Relaxed point defects in ErOF (Pnma)

Each is one defect in a periodic cell, named by the atoms that it adds and removes. Nearby atoms may have rearranged, and its site needn't be the most stable one. Unless it was free, the lattice is the bulk crystal's, which may come from another functional.

One interstitial Na atom (Er24F24NaO24, charge +1), loosely relaxed in r2SCAN:
73
Lattice="5.9625 3.6243 6.5505 5.9625 -3.6243 -6.5505 0 7.2486 -6.5505" pbc="T T T"
F 6.162 2.678 -11.028
Er 4.285 4.591 -10.502
O 8.023 4.584 -10.489
Er 7.591 2.785 -9.291
F 5.839 4.629 -8.856
F 5.822 0.802 -8.722
F 8.7 4.665 -7.659
F 2.838 4.43 -7.619
Er 4.539 2.777 -7.232
O 6.764 2.875 -7.243
Er 10.485 6.244 -7.189
Er 4.569 6.312 -7.196
O 6.925 -0.89 -6.966
O 6.754 6.328 -7.048
Er 7.23 1.252 -6.05
O 5.078 0.993 -6.024
O 4.993 4.533 -5.987
Er 1.278 4.421 -5.887
Er 7.224 4.588 -5.841
F 8.931 2.797 -5.648
F 2.938 6.274 -5.598
F 3.03 2.73 -5.513
F 8.961 6.308 -5.534
Na 7.723 -0.892 -5.002
F 6.218 2.77 -4.432
F 6.136 6.264 -4.341
F 5.856 -0.872 -4.17
Er 4.317 8.184 -3.969
Er 4.286 0.867 -3.923
O 8.081 0.872 -3.919
Er 4.252 4.522 -3.907
Er 10.271 4.482 -3.899
O 8.057 8.158 -3.856
O 2.08 0.896 -3.848
O 2.068 4.513 -3.776
O 8.088 4.507 -3.763
O 3.8 6.372 -2.795
O 9.908 6.361 -2.818
O 3.791 -0.902 -2.699
O 3.882 2.679 -2.747
Er 7.658 2.655 -2.664
O 9.837 2.655 -2.719
Er 7.658 6.355 -2.657
Er 1.677 2.686 -2.594
Er 7.598 -0.9 -2.444
F 5.905 0.955 -2.27
F 5.812 8.013 -2.319
F 5.745 4.505 -2.212
F 8.668 0.762 -1.122
F 2.742 0.857 -1.072
F 8.887 4.608 -1.068
F 2.901 4.53 -1.012
Er 4.758 2.754 -0.694
Er 4.658 6.307 -0.718
O 6.736 9.774 -0.66
O 6.93 2.728 -0.55
Er 10.685 2.767 -0.65
O 6.856 6.321 -0.594
Er 1.208 0.576 0.484
O 5.069 0.854 0.478
O 10.985 0.853 0.466
O 5.15 4.598 0.526
O 5.005 8.078 0.535
Er 7.255 0.888 0.639
Er 7.339 4.552 0.609
F 9.174 2.731 1.036
F 3.668 2.741 1.191
F 6.094 2.67 2.195
F 6.119 6.389 2.241
Er 4.374 4.487 2.622
O 3.892 2.706 3.827
Er 7.58 2.698 3.859
F 5.931 4.588 4.333

One interstitial Na atom (Er24F24NaO24, charge -1), loosely relaxed in r2SCAN:
73
Lattice="5.9625 3.6243 6.5505 5.9625 -3.6243 -6.5505 0 7.2486 -6.5505" pbc="T T T"
F 5.987 2.578 -10.923
Er 4.418 4.432 -10.565
O 7.956 4.367 -10.461
Er 7.543 2.642 -9.196
F 5.828 0.923 -8.819
F 5.908 4.381 -8.832
F 2.805 4.387 -7.666
F 8.702 4.516 -7.744
Er 10.686 6.281 -7.375
Er 4.652 2.692 -7.236
Er 4.688 6.412 -7.232
O 6.855 6.378 -7.176
O 6.935 -0.883 -7.103
O 6.891 2.664 -7.079
O 0.995 6.273 -7.083
O 5.09 4.542 -6.132
O 5.121 0.907 -6.009
Er 1.272 4.441 -5.955
Er 7.274 4.562 -6.02
Er 7.312 0.855 -5.914
F 9.147 6.27 -5.643
F 3.175 2.741 -5.489
F 9.119 2.659 -5.455
F 3.273 6.325 -5.476
F 6.167 -0.97 -4.438
F 5.984 2.778 -4.38
F 5.95 6.26 -4.277
Er 4.294 4.496 -4.015
Er 10.211 4.569 -4.041
Er 4.326 0.907 -3.944
O 2.101 4.543 -3.884
O 7.968 4.6 -3.93
Er 4.182 7.861 -3.925
O 8.232 7.981 -3.891
O 2.165 0.919 -3.769
O 7.93 0.92 -3.783
Er 10.091 1.087 -3.757
O 4.054 -0.982 -2.816
O 3.878 2.737 -2.779
O 9.585 2.914 -2.765
O 9.863 6.281 -2.77
Er 7.581 -1.025 -2.714
Er 1.671 2.767 -2.69
Er 7.464 2.798 -2.713
O 3.789 6.206 -2.671
Er 7.639 6.336 -2.643
F 5.814 8.009 -2.293
F 5.731 0.989 -2.198
F 5.768 4.481 -2.232
F 9.022 0.873 -1.175
F 2.993 0.875 -1.067
F 2.953 4.457 -0.975
F 8.911 4.626 -0.96
Er 4.632 2.697 -0.729
Er 10.629 2.774 -0.701
O 6.893 2.741 -0.641
Er 4.664 6.204 -0.632
O 6.829 6.243 -0.571
O 11.104 0.861 0.409
O 5.023 8.104 0.379
Er 1.363 0.89 0.536
O 5.125 0.944 0.558
Er 7.438 0.987 0.604
O 5.079 4.439 0.704
Er 7.384 4.445 0.691
F 3.076 2.639 0.98
F 9.186 2.686 1.003
Na 5.437 2.688 1.959
F 6.157 6.519 2.055
O 3.713 2.577 3.596
Er 7.793 2.559 3.788
F 5.826 3.39 3.93
F 5.677 5.502 4.162

One interstitial Na atom (Er24F24NaO24, atomic moments summing to 1 μB), loosely relaxed in r2SCAN:
73
Lattice="5.9625 3.6243 6.5505 5.9625 -3.6243 -6.5505 0 7.2486 -6.5505" pbc="T T T"
F 6.049 2.668 -10.808
Er 4.163 4.473 -10.377
Er 7.675 2.725 -9.174
F 5.749 0.901 -8.709
F 5.754 4.485 -8.689
F 8.904 4.512 -7.602
F 2.864 4.624 -7.638
Er 4.816 6.181 -7.268
Er 4.693 2.704 -7.214
Er 10.602 6.289 -7.172
O 6.927 2.669 -7.117
O 6.941 6.287 -7.098
O 6.731 -0.948 -7.004
O 0.905 6.482 -6.92
O 5.01 0.947 -6.008
O 5.22 4.451 -6.009
Er 7.257 0.877 -5.885
Er 7.391 4.457 -5.903
Er 1.37 4.557 -5.883
F 3.115 2.841 -5.561
Er 6.622 -2.598 -5.499
F 9.118 2.761 -5.514
F 3.302 6.009 -5.496
F 9.039 6.199 -5.471
F 6.189 2.599 -4.356
F 6.194 -0.634 -4.345
F 6.034 6.355 -4.273
Er 4.324 4.561 -3.963
O 2.094 0.949 -3.854
Er 4.306 0.928 -3.901
O 8.16 0.903 -3.86
Er 10.268 4.508 -3.91
O 2.079 4.541 -3.755
O 8.037 4.485 -3.796
O 2.186 8.156 -3.841
Er 4.468 8.191 -3.8
O 7.913 8.174 -3.807
O 3.885 -0.909 -2.755
O 9.841 2.699 -2.753
O 3.945 2.779 -2.807
O 9.764 6.295 -2.7
O 3.914 6.354 -2.697
Er 7.709 -0.846 -2.638
Er 1.676 2.706 -2.559
Er 7.635 2.662 -2.641
Er 7.59 6.293 -2.632
F 5.886 0.883 -2.225
F 5.849 4.538 -2.232
F 5.843 8.263 -2.077
F 2.864 1.044 -1.416
F 8.599 0.923 -1.224
F 8.801 4.501 -1.075
F 2.832 4.39 -1.028
Er 4.698 2.792 -0.708
Er 10.498 2.808 -0.676
Er 4.69 6.37 -0.616
O 6.835 2.733 -0.546
O 6.889 6.372 -0.548
Na 2.952 0.694 0.524
O 5.072 0.845 0.501
O 10.569 0.919 0.47
O 5.125 4.573 0.519
Er 7.302 0.919 0.608
Er 7.327 4.547 0.632
O 5.123 8.15 0.577
F 8.944 2.82 1
F 3.281 2.767 1.058
F 6.047 2.733 2.268
F 6.093 6.364 2.291
Er 4.377 4.528 2.609
O 3.913 2.733 3.853
Er 7.626 2.81 3.989
F 5.895 4.491 4.297
